Relaxed structures: I41/amd ZrSiO4(100) on P42/mnm TiO2(110)

1 cell of ZrSiO4(100) on 2 of TiO2(110), with [001] along [001]; the film is strained by −1.2% and −1.8% in the plane and +1.0% along its normal. The learned potential PET-MAD placed the film on the substrate, for up to three pairs of terminations. DFT then relaxed up to 6 Å on each side of the interface, with the rest of the substrate held and the rest of the film rigid, and the same atoms of each slab alone.

The strained slab of I41/amd ZrSiO4(100) alone (48 O, 12 Si and 12 Zr atoms), relaxed in r2SCAN+rVV10:
72
Lattice="5.9148 0 0 0 6.4877 0 0 0 33.6" pbc="T T F"
O 0.204 0.215 7.288
O 1.209 3.46 7.288
O 2.538 1.388 8.344
O 4.79 2.288 8.344
O 4.79 4.632 8.345
O 2.537 5.531 8.345
Si 1.395 0.216 8.358
Si 0.018 3.46 8.358
Zr 4.451 0.216 8.526
Zr 2.877 3.46 8.526
O 0.451 0.217 9.713
O 0.962 3.459 9.713
O 4.008 0.217 10.575
O 3.32 3.46 10.575
Si 2.949 0.216 11.802
Zr 5.91 0.216 11.796
O 1.879 1.423 11.804
O 5.449 2.254 11.803
Zr 1.417 3.46 11.796
Si 4.379 3.461 11.802
O 5.449 4.667 11.802
O 1.878 5.498 11.803
O 3.988 0.216 13.027
O 3.34 3.462 13.027
O 0.382 0.217 13.903
O 1.031 3.46 13.902
Si 1.427 0.217 15.133
Zr 4.396 0.217 15.133
O 2.506 1.416 15.133
O 4.821 2.263 15.132
Zr 2.932 3.461 15.133
Si 5.902 3.46 15.133
O 4.823 4.66 15.133
O 2.505 5.505 15.132
O 0.382 0.218 16.362
O 1.031 3.46 16.363
O 3.988 0.216 17.238
O 3.34 3.461 17.238
Si 2.944 0.216 18.468
Zr 5.89 0.217 18.468
O 1.866 1.416 18.469
O 5.463 2.261 18.468
Zr 1.439 3.461 18.468
Si 4.384 3.461 18.468
O 5.463 4.66 18.468
O 1.863 5.507 18.467
O 3.988 0.216 19.698
O 3.34 3.462 19.698
O 0.382 0.217 20.574
O 1.031 3.46 20.573
Si 1.422 0.216 21.799
Zr 4.377 0.216 21.806
O 2.492 1.422 21.796
O 4.835 2.255 21.795
Zr 2.951 3.46 21.806
Si 5.906 3.46 21.798
O 4.836 4.665 21.795
O 2.493 5.499 21.795
O 0.365 0.215 23.025
O 1.047 3.461 23.026
O 3.924 0.214 23.886
O 3.405 3.46 23.886
Zr 5.83 0.215 25.072
Zr 1.497 3.459 25.071
Si 2.978 0.214 25.244
Si 4.35 3.459 25.244
O 1.837 1.389 25.255
O 5.492 2.284 25.257
O 5.491 4.634 25.258
O 1.836 5.528 25.258
O 4.162 0.216 26.316
O 3.165 3.459 26.315
